Relaxed point defects in CdInTeSb (Pmn21)

Each is one defect in a periodic cell, named by the atoms that it adds and removes. Nearby atoms may have rearranged, and its site needn't be the most stable one. Unless it was free, the lattice is the bulk crystal's, which may come from another functional.

One Te vacancy (Cd12In12Sb12Te11, charge +2), relaxed in r2SCAN:
47
Lattice="0 9.2871 -6.5675 0 9.2871 6.5675 13.8781 0 0" pbc="T T T"
Te 2.308 8.074 -4.882
Te 11.566 8.074 -4.881
Te 6.938 8.168 -4.872
Cd 2.843 10.518 -3.641
Cd 11.031 10.519 -3.641
In 6.937 5.725 -3.393
In 2.388 5.692 -3.258
In 11.488 5.691 -3.259
Cd 6.938 10.511 -3.224
Sb -0.001 5.801 -1.757
Sb 13.876 15.189 -1.752
Sb 4.698 5.858 -1.699
Sb 9.177 5.858 -1.701
Sb 4.691 15.164 -1.696
Sb 9.184 15.162 -1.695
Te 4.637 10.429 -1.523
Te 9.239 10.428 -1.522
In -0.001 3.534 -0.068
In 4.659 3.585 -0.051
In 9.217 3.585 -0.053
In 4.668 12.903 -0.053
In 9.207 12.901 -0.052
Cd 4.647 8.018 0.036
Cd 9.229 8.017 0.037
Cd 4.64 17.362 0.015
Cd 9.236 17.361 0.015
Cd 13.876 17.378 0.01
In -0.001 13.313 0.286
Cd -0.001 7.542 0.359
Sb 2.315 3.529 1.54
Sb 11.561 3.529 1.539
Sb 6.939 3.405 1.592
Sb 2.379 12.718 1.597
Sb 6.937 12.693 1.596
Sb 11.497 12.717 1.597
Te 2.351 8.141 1.732
Te 11.525 8.139 1.732
Te 6.937 8.156 1.71
In 6.938 5.708 3.187
In 2.383 5.721 3.312
In 11.492 5.719 3.312
Cd 2.31 10.526 3.333
Cd 6.938 10.508 3.342
Cd 11.565 10.525 3.333
Te -0.001 10.43 4.973
Te 4.614 10.448 4.99
Te 9.261 10.447 4.989

One Te vacancy (Cd12In12Sb12Te11, charge -2), relaxed in r2SCAN:
47
Lattice="0 9.2871 -6.5675 0 9.2871 6.5675 13.8781 0 0" pbc="T T T"
Te 2.327 8.094 -4.866
Te 6.939 8.091 -4.836
Te 11.645 8.388 -4.633
In 2.149 5.553 -3.491
In 11.613 5.806 -3.324
Cd 7.014 10.511 -3.256
In 6.884 5.672 -3.199
Cd 1.89 10.237 -2.778
Cd 12.112 11.028 -2.593
Sb 4.45 5.712 -1.713
Sb 9.278 5.864 -1.672
Sb 4.576 15.078 -1.704
Sb 9.331 15.199 -1.685
Sb 13.807 15.161 -1.654
Sb 0.023 5.877 -1.643
Te 4.661 10.392 -1.63
Te 9.354 10.495 -1.586
Cd 0.723 8.576 -0.853
In 13.515 12.496 -0.55
In 0.019 3.564 0.016
In 9.284 3.568 0.01
Cd 4.605 8.003 -0.03
In 4.534 12.773 -0.016
In 9.256 12.889 0.006
Cd 4.613 17.302 0.005
In 4.502 3.498 0.115
Cd 9.334 8.113 0.058
Cd 13.83 17.354 0.092
Cd 9.377 17.362 0.154
Sb 2.019 12.581 1.306
Te 11.789 8.237 1.484
Sb 6.938 3.461 1.611
Te 2.271 8.068 1.638
Sb 6.891 12.748 1.58
Sb 11.594 12.797 1.591
Sb 11.594 3.443 1.67
Te 6.939 8.113 1.678
Sb 2.195 3.202 1.819
In 11.618 5.892 3.124
Cd 2.244 10.503 3.197
Cd 11.536 10.502 3.219
In 2.213 5.667 3.258
In 6.956 5.735 3.332
Cd 6.915 10.519 3.295
Te 4.56 10.431 4.968
Te 9.25 10.424 5
Te 13.844 10.438 4.978

One Te vacancy (Cd12In12Sb12Te11, charge +1, atomic moments summing to 0.4 μB), relaxed in r2SCAN:
47
Lattice="0 9.2871 -6.5675 0 9.2871 6.5675 13.8781 0 0" pbc="T T T"
Te 2.311 8.113 -4.864
Te 11.565 8.113 -4.865
Te 6.938 8.167 -4.859
Cd 2.806 10.554 -3.587
Cd 11.068 10.553 -3.588
In 2.345 5.685 -3.303
In 6.937 5.729 -3.346
In 11.53 5.686 -3.304
Cd 6.938 10.529 -3.228
Sb 13.876 5.807 -1.732
Sb 4.652 5.856 -1.707
Sb 9.223 5.857 -1.707
Sb 4.653 15.131 -1.68
Sb 9.222 15.13 -1.681
Sb 13.877 15.138 -1.662
Te 4.649 10.443 -1.506
Te 9.227 10.445 -1.506
In -0.001 12.645 -0.26
In 13.876 3.517 -0.065
In 4.648 3.596 -0.034
In 9.228 3.597 -0.035
Cd 4.651 8.018 0.039
Cd 9.225 8.018 0.038
In 4.604 12.896 0.031
In 9.271 12.896 0.032
Cd 4.639 17.345 0.012
Cd 9.237 17.345 0.01
Cd -0.001 17.361 0.024
Cd 13.876 7.581 0.362
Sb 2.234 12.748 1.538
Sb 11.643 12.747 1.538
Sb 6.938 3.44 1.604
Sb 2.305 3.558 1.563
Sb 11.569 3.557 1.564
Sb 6.937 12.725 1.595
Te 2.353 8.185 1.735
Te 6.938 8.156 1.734
Te 11.521 8.184 1.735
In 6.937 5.719 3.251
In 2.317 5.776 3.327
In 11.558 5.775 3.327
Cd 6.938 10.549 3.346
Cd 2.324 10.611 3.312
Cd 11.552 10.61 3.312
Te -0.001 10.42 4.968
Te 4.613 10.455 5.005
Te 9.263 10.455 5.004

One Te vacancy (Cd12In12Sb12Te11, charge -3, atomic moments summing to 0.5 μB), relaxed in r2SCAN:
47
Lattice="0 9.2871 -6.5675 0 9.2871 6.5675 13.8781 0 0" pbc="T T T"
Te 6.938 8.096 -4.836
Te 2.313 8.169 -4.795
Te 11.602 8.306 -4.683
In 2.173 5.613 -3.417
In 11.642 5.727 -3.35
In 6.915 5.668 -3.198
Cd 6.978 10.519 -3.228
Cd 1.865 10.411 -2.659
Cd 12.157 10.657 -2.483
Sb 4.497 5.754 -1.693
Sb 9.313 5.815 -1.671
Sb 4.558 15.105 -1.717
Sb 9.334 15.153 -1.7
Sb 13.844 15.204 -1.658
Sb 13.876 5.9 -1.612
Te 4.636 10.43 -1.599
Te 9.317 10.47 -1.585
Cd 0.305 8.719 -0.988
In 13.699 12.442 -0.732
In 13.859 3.569 0.032
Cd 4.577 8.034 0.004
Cd 9.314 8.085 0.033
In 4.526 12.819 0.015
In 9.316 12.861 0.026
Cd 4.575 17.301 0.036
In 4.506 3.518 0.1
In 9.351 3.55 0.069
Cd 9.349 17.331 0.1
Cd 13.853 17.378 0.105
Sb 2.033 12.669 1.364
Te 2.166 8.131 1.533
Te 11.761 8.199 1.484
Sb 11.73 12.764 1.496
Sb 6.941 3.441 1.597
Sb 6.919 12.758 1.571
Te 6.935 8.106 1.696
Sb 2.206 3.262 1.806
Sb 11.625 3.321 1.781
In 11.645 5.837 3.137
In 2.207 5.762 3.195
Cd 2.261 10.512 3.169
Cd 11.567 10.512 3.184
In 6.949 5.704 3.332
Cd 6.928 10.532 3.298
Te 4.566 10.428 4.968
Te 9.278 10.431 4.985
Te 13.86 10.443 4.979

One Sb vacancy (Cd12In12Sb11Te12, charge +3), relaxed in r2SCAN:
47
Lattice="0 9.2871 -6.5675 0 9.2871 6.5675 13.8781 0 0" pbc="T T T"
Cd 0 8.696 -6.096
Te 6.94 8.111 -4.866
Te 2.389 8.121 -4.84
Te 11.49 8.121 -4.84
In 2.334 5.699 -3.276
In 6.939 5.714 -3.307
In 11.544 5.699 -3.277
Cd 6.94 10.494 -3.31
Cd 2.386 10.5 -3.207
Cd 11.495 10.501 -3.207
Sb 0 5.856 -1.744
Sb 4.64 5.856 -1.69
Sb 9.239 5.857 -1.69
Te 0.001 10.397 -1.616
Te 4.675 10.403 -1.591
Te 9.206 10.404 -1.591
Sb 4.68 15.167 -1.637
Sb 9.2 15.166 -1.639
In 0.001 3.631 -0.075
In 4.67 3.572 -0.058
In 9.21 3.572 -0.059
In 4.71 12.808 -0.107
In 9.17 12.807 -0.107
Cd 0 8 -0.007
Cd 4.647 8.053 0.023
Cd 9.232 8.054 0.023
Cd 4.672 17.423 0.018
Cd 9.207 17.421 0.017
In 0.002 12.312 0.434
Sb 2.305 3.341 1.532
Sb 11.575 3.341 1.532
Sb 6.94 3.437 1.597
Sb 2.459 12.738 1.599
Sb 6.94 12.74 1.592
Sb 11.421 12.736 1.599
Te 6.94 8.133 1.699
Te 2.291 8.178 1.694
Te 11.587 8.178 1.695
In 2.844 5.7 2.875
In 11.037 5.7 2.875
In 6.939 5.724 3.225
Cd 2.403 10.536 3.349
Cd 6.94 10.511 3.256
Cd 11.478 10.536 3.35
Te 0.002 10.488 4.916
Te 4.683 10.45 4.981
Te 9.196 10.449 4.98

One Sb vacancy (Cd12In12Sb11Te12, charge +1), relaxed in r2SCAN:
47
Lattice="0 9.2871 -6.5675 0 9.2871 6.5675 13.8781 0 0" pbc="T T T"
Cd 0.008 8.724 -6.099
Te 2.399 8.033 -4.884
Te 6.957 8.135 -4.876
Te 11.486 8.153 -4.841
In 11.617 5.632 -3.38
In 2.313 5.588 -3.313
In 6.942 5.708 -3.29
Cd 2.349 10.397 -3.244
Cd 6.88 10.481 -3.218
Cd 11.573 10.511 -3.151
Sb 9.303 5.827 -1.735
Sb 0.01 5.915 -1.716
Sb 4.604 5.852 -1.689
Te 0.052 10.444 -1.56
Te 9.227 10.461 -1.561
Sb 4.58 15.06 -1.631
Sb 9.093 15.125 -1.621
Te 4.607 10.365 -1.487
In 0.44 13.215 -0.623
In 9.223 3.556 -0.054
Cd 4.694 17.358 -0.053
Cd 9.235 17.443 -0.056
In 4.604 3.585 -0.011
In 0.037 3.68 -0.022
Cd 9.223 8.051 -0.027
Cd 0.091 8.061 0.084
In 4.714 12.812 0.063
In 9.394 12.841 0.062
Cd 4.491 7.97 0.162
Sb 11.954 12.867 1.272
Sb 2.293 12.664 1.518
Sb 2.294 3.351 1.635
Sb 6.923 3.386 1.59
Sb 11.582 3.378 1.576
Sb 7.043 12.716 1.623
Te 6.917 8.104 1.701
Te 11.567 8.198 1.682
Te 2.202 7.837 1.973
In 10.965 5.742 2.909
Cd 11.626 10.72 3.124
In 6.815 5.676 3.23
Cd 2.32 10.407 3.21
Cd 6.938 10.495 3.309
In 2.071 5.314 3.688
Te 0 10.549 4.928
Te 9.341 10.489 4.874
Te 4.6 10.459 4.956

One In vacancy (Cd12In11Sb12Te12, charge -3), relaxed in r2SCAN:
47
Lattice="0 9.2871 -6.5675 0 9.2871 6.5675 13.8781 0 0" pbc="T T T"
Te 6.937 8.112 -4.87
Te 2.283 8.174 -4.852
Te 11.589 8.181 -4.855
Cd 2.274 10.717 -3.369
Cd 11.59 10.726 -3.365
Cd 6.938 10.556 -3.278
In 6.938 5.702 -3.226
In 2.154 5.769 -3.244
In 11.725 5.778 -3.25
Sb 4.568 5.79 -1.692
Sb 9.312 5.794 -1.695
Sb 0 15.138 -1.674
Sb 4.579 15.123 -1.719
Sb 9.297 15.124 -1.72
Te 13.873 10.41 -1.577
Te 4.593 10.451 -1.608
Te 9.28 10.451 -1.603
Sb 13.875 5.489 -1.486
Cd 0 7.91 -0.128
Cd 13.876 17.441 -0.08
Cd 4.585 8.023 0.002
Cd 9.297 8.021 0.007
In 0 12.838 -0.026
In 4.591 12.863 -0.009
In 9.285 12.866 -0.008
Cd 4.578 17.348 0.013
Cd 9.294 17.349 0.01
In 4.428 3.572 0.138
In 9.449 3.578 0.134
Sb 1.845 3.487 1.359
Sb 12.03 3.489 1.359
Sb 6.94 3.456 1.535
Sb 2.298 12.746 1.633
Sb 6.938 12.743 1.59
Sb 11.578 12.75 1.633
Te 2.28 8.114 1.7
Te 6.939 8.137 1.694
Te 11.6 8.119 1.703
In 2.266 5.583 3.184
In 11.612 5.587 3.184
In 6.938 5.686 3.276
Cd 2.182 10.479 3.336
Cd 6.937 10.532 3.339
Cd 11.691 10.489 3.342
Te 4.593 10.464 4.992
Te 9.281 10.467 4.992
Te 0.001 10.59 5.093

One In vacancy (Cd12In11Sb12Te12, charge -2, atomic moments summing to 0.5 μB), relaxed in r2SCAN:
47
Lattice="0 9.2871 -6.5675 0 9.2871 6.5675 13.8781 0 0" pbc="T T T"
Te 6.936 8.116 -4.875
Te 2.259 8.109 -4.809
Te 11.617 8.109 -4.81
Cd 2.242 10.701 -3.448
Cd 11.632 10.701 -3.448
In 6.937 5.698 -3.279
Cd 6.938 10.545 -3.271
In 2.273 5.667 -3.22
In 11.602 5.667 -3.22
Sb 4.629 5.797 -1.651
Sb 9.246 5.798 -1.652
Te 4.556 10.474 -1.658
Te 9.32 10.474 -1.656
Sb -0.001 15.13 -1.7
Sb 4.571 15.127 -1.726
Sb 9.305 15.128 -1.725
Te 13.876 10.434 -1.617
Sb 13.876 5.665 -1.496
Cd 13.877 17.402 -0.071
Cd 0 8.029 0.006
Cd 4.589 8.076 -0.018
Cd 9.289 8.076 -0.016
In -0.001 12.857 -0.025
In 4.595 12.864 -0.024
In 9.281 12.865 -0.024
Cd 4.565 17.333 0.032
Cd 9.309 17.333 0.032
In 4.476 3.562 0.138
In 9.4 3.563 0.136
Sb 1.873 3.539 1.282
Sb 12.001 3.539 1.282
Sb 6.938 3.454 1.568
Sb 2.299 12.693 1.627
Sb 6.938 12.719 1.579
Sb 11.577 12.693 1.627
Te 2.312 8.138 1.722
Te 6.938 8.149 1.679
Te 11.565 8.138 1.722
In 2.271 5.593 3.167
In 11.606 5.593 3.167
In 6.938 5.707 3.278
Cd 6.938 10.518 3.349
Cd 2.191 10.477 3.396
Cd 11.685 10.477 3.397
Te 4.602 10.455 5.016
Te 9.273 10.455 5.016
Te -0.001 10.575 5.135

One interstitial Te atom (Cd12In12Sb12Te13, charge -2), loosely relaxed in r2SCAN:
49
Lattice="0 9.2871 -6.5675 0 9.2871 6.5675 13.8781 0 0" pbc="T T T"
Te 2.25 8.19 -4.835
Te 7.003 8.191 -4.837
Te 11.562 7.611 -4.362
Cd 11.565 10.27 -3.364
In 2.253 5.74 -3.306
In 7.001 5.74 -3.307
Cd 2.334 10.533 -3.161
Cd 6.921 10.533 -3.162
In 11.564 5.339 -2.857
Sb 4.626 15.391 -1.855
Sb 4.627 5.834 -1.746
Sb 9.33 15.191 -1.659
Sb 13.798 15.191 -1.659
Te 9.29 10.499 -1.565
Te 13.84 10.497 -1.566
Sb 0.099 5.748 -1.494
Sb 9.154 5.751 -1.491
Te 4.628 10.467 -1.484
In 4.628 13.112 -0.279
In 0.148 3.374 -0.013
In 9.101 3.377 -0.012
In 4.626 3.628 0.031
Cd 4.625 7.981 0.015
Cd 9.289 8.111 0.002
Cd 13.845 8.108 -0.003
In 9.324 12.915 0.029
In 13.805 12.915 0.029
Cd 9.358 17.434 0.047
Cd 13.772 17.43 0.049
Cd 4.626 17.368 0.131
Sb 2.407 12.913 1.4
Sb 6.847 12.911 1.402
Sb 11.565 3.273 1.509
Te 2.318 8.197 1.649
Te 6.933 8.2 1.647
Sb 2.361 3.467 1.716
Sb 6.89 3.469 1.719
Te 11.57 8.097 1.713
Sb 11.565 12.589 1.732
Cd 2.75 10.715 3.002
Cd 6.509 10.714 3.006
In 11.565 5.59 3.166
In 2.216 5.815 3.277
In 7.035 5.819 3.276
Cd 11.578 10.373 3.468
Te 0.56 10.64 4.634
Te 8.696 10.642 4.637
Te 4.63 10.481 5.105
Te 11.567 9.747 6.193

One interstitial Te atom (Cd12In12Sb12Te13, charge -1, atomic moments summing to 0.6 μB), relaxed in r2SCAN:
49
Lattice="0 9.2871 -6.5675 0 9.2871 6.5675 13.8781 0 0" pbc="T T T"
Te 2.287 8.192 -4.832
Te 6.967 8.193 -4.836
Te 11.561 7.81 -4.249
In 2.279 5.749 -3.297
In 6.972 5.752 -3.298
Cd 11.566 10.45 -3.195
Cd 2.333 10.556 -3.192
Cd 6.923 10.555 -3.192
In 11.564 5.343 -2.975
Sb 4.625 15.353 -1.837
Sb 4.625 5.865 -1.725
Sb 9.309 15.14 -1.697
Sb 13.825 15.141 -1.698
Sb 0.063 5.776 -1.553
Sb 9.188 5.775 -1.552
Te 0.015 10.496 -1.531
Te 4.627 10.475 -1.515
Te 9.241 10.494 -1.529
In 4.627 13.075 -0.253
In 0.112 3.441 -0.009
In 9.141 3.441 -0.008
In 4.627 3.625 -0.007
Cd 4.626 8.025 0.021
Cd 9.293 8.089 0.01
Cd 13.839 8.09 0.008
In 9.288 12.906 0.027
In 13.843 12.906 0.025
Cd 0.011 17.335 0.032
Cd 9.244 17.338 0.028
Cd 4.626 17.391 0.079
Sb 2.403 12.915 1.43
Sb 6.848 12.914 1.433
Sb 11.567 3.3 1.529
Te 2.307 8.183 1.649
Te 6.944 8.181 1.649
Sb 2.361 3.466 1.668
Sb 6.892 3.466 1.669
Te 11.567 8.116 1.723
Sb 11.566 12.583 1.677
Cd 2.634 10.69 3.011
Cd 6.621 10.688 3.012
In 11.567 5.619 3.162
In 2.251 5.792 3.253
In 7.002 5.792 3.256
Cd 11.566 10.4 3.483
Te 0.447 10.613 4.695
Te 8.809 10.613 4.694
Te 4.627 10.491 5.025
Te 11.568 9.521 6.293

One interstitial Sb atom (Cd12In12Sb13Te12, charge +1), relaxed in r2SCAN:
49
Lattice="0 9.2871 -6.5675 0 9.2871 6.5675 13.8781 0 0" pbc="T T T"
Cd 0.093 8.113 -5.325
Te 6.937 8.121 -4.943
Te 11.352 8.131 -4.589
Te 2.748 8.126 -4.324
In 6.948 5.737 -3.362
Cd 6.942 10.432 -3.263
In 2.406 5.544 -3.152
In 11.515 5.615 -3.197
Cd 11.523 10.617 -3.141
Cd 2.367 10.687 -3.092
Sb 13.862 14.986 -2.073
Sb 4.602 15.153 -1.808
Sb 9.224 15.168 -1.769
Sb 0.014 5.768 -1.691
Sb 9.192 5.799 -1.668
Sb 4.73 5.756 -1.637
Te -0.001 10.519 -1.547
Te 4.7 10.48 -1.522
Te 9.21 10.461 -1.547
In 4.777 3.448 -0.076
In 9.203 3.507 -0.06
Cd 0.045 8.045 -0.062
In 4.738 12.94 -0.102
In 9.205 12.918 -0.09
In 0.01 3.496 -0.021
Cd 4.639 8.033 -0.044
Cd 9.231 8.047 -0.036
In 13.87 12.98 -0.021
Cd 4.528 17.326 -0.025
Cd 9.278 17.337 -0.022
Sb 2.408 3.272 1.429
Sb 2.39 12.854 1.44
Sb 11.535 3.359 1.519
Sb 11.516 12.806 1.505
Sb 6.979 3.371 1.642
Te 2.342 8.11 1.595
Te 6.943 8.134 1.633
Te 11.566 8.122 1.564
Sb 6.961 12.748 1.582
In 2.395 5.58 2.998
Cd 2.426 10.611 3.047
In 11.419 5.708 3.063
Cd 11.354 10.512 3.071
In 6.922 5.738 3.175
Cd 6.936 10.488 3.233
Te 13.813 10.623 4.553
Te 4.621 10.39 4.879
Te 9.228 10.404 4.929
Sb 1.131 8.157 5.318

One interstitial Sb atom (Cd12In12Sb13Te12, charge +3), loosely relaxed in r2SCAN:
49
Lattice="0 9.2871 -6.5675 0 9.2871 6.5675 13.8781 0 0" pbc="T T T"
Te 6.962 8.12 -4.865
Te 11.541 8.122 -4.866
Te 2.313 8.179 -4.835
In 2.314 5.72 -3.384
In 6.876 5.718 -3.285
In 11.627 5.719 -3.286
Cd 6.927 10.513 -3.296
Cd 11.573 10.513 -3.293
Cd 2.312 10.518 -3.205
Sb 9.253 5.804 -1.699
Sb 0.054 5.913 -1.724
Sb 4.572 5.913 -1.722
Te 9.25 10.525 -1.666
Sb 9.251 15.11 -1.75
Te 4.655 10.458 -1.598
Te 13.845 10.46 -1.595
Sb 0.235 15.143 -1.522
Sb 4.395 15.146 -1.526
In 9.25 3.265 -0.337
In 0.04 3.654 -0.091
In 4.588 3.652 -0.09
Cd 9.25 8.227 -0.139
Cd 0.038 8.086 0.006
Cd 4.585 8.087 0.007
In 0.047 12.798 0.034
In 4.578 12.799 0.03
In 9.251 12.847 -0.014
Cd 9.252 17.324 0.057
Cd 0.005 17.43 0.091
Cd 4.621 17.429 0.09
Sb 2.313 3.4 1.585
Sb 6.969 3.488 1.558
Sb 11.536 3.487 1.557
Sb 6.936 12.77 1.568
Sb 11.566 12.77 1.568
Sb 9.26 5.605 1.659
Te 6.935 8.066 1.687
Te 11.567 8.066 1.689
Te 2.312 8.195 1.727
Sb 2.314 12.653 1.666
In 2.313 5.727 3.128
Cd 6.874 10.523 3.21
Cd 11.628 10.526 3.213
Cd 2.314 10.505 3.441
In 6.65 5.732 3.486
In 11.856 5.73 3.493
Te 9.251 10.209 4.789
Te 4.685 10.467 5.018
Te 13.82 10.467 5.018

One interstitial Sb atom (Cd12In12Sb13Te12, charge -1), loosely relaxed in r2SCAN:
49
Lattice="0 9.2871 -6.5675 0 9.2871 6.5675 13.8781 0 0" pbc="T T T"
Te 2.334 8.14 -4.743
Te 6.888 8.155 -4.727
Te 11.724 8.014 -4.578
In 2.311 5.625 -3.341
In 6.946 5.723 -3.218
Cd 2.334 10.541 -3.156
Cd 6.988 10.567 -3.187
Cd 11.583 10.553 -3.226
In 11.623 5.594 -3.117
Sb 4.579 5.765 -1.698
Sb 4.579 15.24 -1.676
Sb 0.097 5.698 -1.619
Sb 9.253 5.886 -1.615
Sb 0.036 15.182 -1.582
Te 0.01 10.443 -1.527
Te 4.649 10.484 -1.529
Te 9.283 10.456 -1.504
Sb 9.261 15.301 -1.536
Sb 10.24 1.279 -0.632
Cd 0.105 7.979 -0.057
Cd 4.437 8.011 -0.111
In 4.608 12.96 -0.056
In 9.279 12.922 -0.024
In 13.876 12.866 0.023
In 13.825 3.486 0.112
In 4.618 3.623 0.125
In 9.125 3.667 0.091
Cd 9.268 8.084 0.126
Cd 0.022 17.374 0.144
Cd 4.612 17.36 0.121
Cd 9.317 17.423 0.389
Te 6.738 8.042 1.499
Sb 6.906 12.866 1.53
Te 11.738 8.049 1.609
Sb 2.34 12.665 1.574
Sb 11.573 12.738 1.633
Sb 2.286 3.433 1.685
Sb 11.511 3.562 1.745
Te 2.307 8.172 1.748
Sb 6.903 3.556 1.775
Cd 6.558 10.596 3.03
Cd 11.666 10.485 3.242
In 2.277 5.751 3.283
In 11.586 5.814 3.409
In 6.954 5.87 3.372
Cd 2.427 10.54 3.41
Te 8.957 9.478 3.69
Te 0.133 10.408 5.02
Te 4.685 10.489 5.139

One interstitial Sb atom (Cd12In12Sb13Te12, charge -3), loosely relaxed in r2SCAN:
49
Lattice="0 9.2871 -6.5675 0 9.2871 6.5675 13.8781 0 0" pbc="T T T"
Te 6.992 8.134 -4.897
Te 11.583 8.202 -4.868
Te 2.332 8.044 -4.835
Cd 2.276 10.65 -3.551
In 2.322 5.553 -3.365
In 7.04 5.717 -3.381
In 11.54 5.768 -3.357
Cd 11.595 10.66 -3.32
Cd 6.939 10.494 -3.242
Sb 4.661 5.718 -1.817
Sb 0.024 5.848 -1.786
Te 4.459 10.433 -1.797
Sb 13.661 15.122 -1.804
Sb 9.279 5.83 -1.668
Te 0.105 10.487 -1.739
Te 9.315 10.465 -1.658
Sb 4.708 14.965 -1.641
Sb 9.434 14.597 -1.304
Cd 4.358 7.883 -0.168
Cd 0.355 8.078 -0.145
In 13.726 12.853 -0.098
Cd 9.298 17.079 -0.06
In 4.752 3.536 -0.032
In 13.829 3.637 -0.047
Cd 9.321 8.083 -0.031
In 4.671 12.676 0.026
In 9.381 3.566 0.051
Cd 0.036 17.162 0.061
Cd 4.637 17.165 0.071
In 9.078 12.528 0.435
Te 6.52 9.205 0.789
Te 11.96 8.67 1.282
Sb 2.342 3.599 1.437
Sb 2.225 12.624 1.486
Sb 7.021 3.412 1.617
Sb 11.639 3.693 1.692
Te 2.385 8.03 1.836
Sb 11.599 12.648 1.762
Sb 6.747 12.499 1.971
Sb 8.615 7.674 2.647
In 11.21 6.27 3.042
Cd 2.334 10.499 3.306
In 2.285 5.618 3.432
In 7.167 5.506 3.523
Cd 6.991 10.02 3.521
Cd 11.718 10.457 3.482
Te 4.606 10.306 5.082
Te 0.128 10.386 5.145
Te 9.379 10.421 5.16

One interstitial Sb atom (Cd12In12Sb13Te12, charge +2, atomic moments summing to 0.5 μB), relaxed in r2SCAN:
49
Lattice="0 9.2871 -6.5675 0 9.2871 6.5675 13.8781 0 0" pbc="T T T"
Cd 0.02 8.056 -5.47
Te 6.969 8.126 -4.895
Te 11.333 8.136 -4.679
Te 2.641 8.116 -4.513
In 6.953 5.708 -3.358
Cd 6.944 10.474 -3.262
In 2.385 5.574 -3.164
In 11.501 5.63 -3.225
Cd 11.53 10.607 -3.17
Cd 2.361 10.641 -3.115
Sb 13.845 15.001 -1.962
Sb 4.609 15.141 -1.791
Sb 9.212 15.142 -1.757
Sb 4.717 5.816 -1.658
Sb 9.194 5.815 -1.672
Sb 13.873 5.794 -1.709
Te 9.221 10.449 -1.567
Te -0.001 10.506 -1.563
Te 4.683 10.445 -1.543
In 4.749 3.504 -0.09
Cd 0.022 8.054 -0.054
In 4.727 12.903 -0.105
In 9.211 12.885 -0.085
Cd 9.221 17.348 -0.083
In 9.213 3.538 -0.044
In 0.007 3.567 0.016
Cd 4.659 8.047 0.007
Cd 9.224 8.052 -0.032
In 0.001 12.909 0.033
Cd 4.694 17.332 -0.038
Sb 2.399 3.276 1.449
Sb 11.539 3.397 1.549
Sb 2.398 12.839 1.471
Sb 11.516 12.78 1.529
Sb 6.958 3.388 1.616
Te 2.319 8.099 1.616
Te 11.559 8.134 1.575
Sb 6.954 12.731 1.574
Te 6.956 8.141 1.659
In 2.379 5.562 3.042
In 11.424 5.749 3.096
Cd 11.382 10.495 3.116
Cd 2.396 10.609 3.081
In 6.925 5.731 3.172
Cd 6.933 10.497 3.249
Te 13.808 10.555 4.695
Te 4.614 10.412 4.902
Te 9.226 10.437 4.94
Sb 1.367 8.129 5.183

One interstitial Sb atom (Cd12In12Sb13Te12, charge -2, atomic moments summing to 0.5 μB), loosely relaxed in r2SCAN:
49
Lattice="0 9.2871 -6.5675 0 9.2871 6.5675 13.8781 0 0" pbc="T T T"
Te 11.597 8.153 -4.87
Te 2.341 8.057 -4.846
Te 6.972 8.112 -4.845
Cd 2.25 10.597 -3.488
In 2.316 5.579 -3.375
In 7.025 5.669 -3.356
Cd 11.667 10.618 -3.371
In 11.559 5.741 -3.319
Cd 6.979 10.468 -3.196
Sb 4.646 5.672 -1.818
Sb 0.042 5.882 -1.765
Te 4.485 10.458 -1.777
Sb 13.696 15.129 -1.782
Sb 9.281 5.825 -1.66
Te 0.083 10.462 -1.669
Te 9.418 10.461 -1.684
Sb 4.61 14.968 -1.593
Sb 9.238 14.809 -1.361
Cd 4.362 7.89 -0.245
In 0.004 3.647 -0.073
Cd 0.298 8.092 -0.065
In 13.81 12.872 -0.099
In 4.728 3.514 -0.01
Cd 9.436 8.064 -0.017
Cd 0.048 17.203 0.045
Cd 9.279 17.243 -0.002
In 9.383 3.595 0.084
In 4.666 12.682 0.059
Cd 4.657 17.21 0.06
In 9.227 12.579 0.275
Te 6.637 9.118 0.607
Sb 2.339 3.543 1.483
Te 11.915 8.397 1.507
Sb 2.249 12.619 1.526
Sb 7.014 3.364 1.623
Sb 11.684 3.636 1.658
Sb 11.65 12.667 1.714
Te 2.435 8.044 1.808
Sb 6.883 12.511 1.839
Sb 8.256 7.771 2.627
In 11.217 6.038 3.176
Cd 2.321 10.481 3.319
In 6.95 5.511 3.446
In 2.263 5.631 3.388
Cd 11.691 10.481 3.437
Cd 6.986 10.196 3.515
Te 4.603 10.33 5.066
Te 0.101 10.398 5.111
Te 9.4 10.482 5.16

Te in place of one In atom (Cd12In11Sb12Te13, charge +1), relaxed in r2SCAN:
48
Lattice="0 9.2871 -6.5675 0 9.2871 6.5675 13.8781 0 0" pbc="T T T"
Te 2.295 8.089 -4.837
Te 6.936 8.145 -4.848
Te 11.58 8.091 -4.838
In 6.934 5.684 -3.381
In 2.334 5.667 -3.277
In 11.536 5.668 -3.279
Cd 2.27 10.487 -3.292
Cd 11.6 10.488 -3.293
Cd 6.936 10.53 -3.249
Sb 4.661 5.856 -1.721
Sb 9.208 5.857 -1.723
Sb 13.873 6.003 -1.653
Sb 4.643 15.149 -1.68
Sb 13.876 15.073 -1.668
Sb 9.231 15.15 -1.679
Te 13.874 10.43 -1.587
Te 4.594 10.473 -1.624
Te 9.279 10.474 -1.623
In 4.654 3.579 -0.083
In 9.219 3.581 -0.086
Te 13.874 3.565 -0.039
Cd 4.676 8.076 -0.04
Cd 9.197 8.077 -0.04
In 13.874 12.821 -0.007
In 4.609 12.868 -0.027
In 9.263 12.869 -0.026
Cd 13.876 8.164 0.149
Cd 13.876 17.246 0.058
Cd 4.627 17.342 0.056
Cd 9.246 17.343 0.057
Sb 6.937 3.45 1.6
Te 2.387 8.135 1.649
Te 11.486 8.135 1.649
Sb 2.307 12.71 1.598
Sb 6.936 12.69 1.556
Sb 11.564 12.709 1.599
Sb 2.367 3.542 1.673
Sb 11.503 3.543 1.673
Te 6.937 8.16 1.692
In 6.938 5.742 3.245
In 2.314 5.839 3.326
In 11.561 5.839 3.326
Cd 2.347 10.483 3.282
Cd 6.938 10.523 3.325
Cd 11.528 10.482 3.281
Te 13.877 10.042 4.738
Te 4.62 10.424 5.001
Te 9.255 10.423 5.001
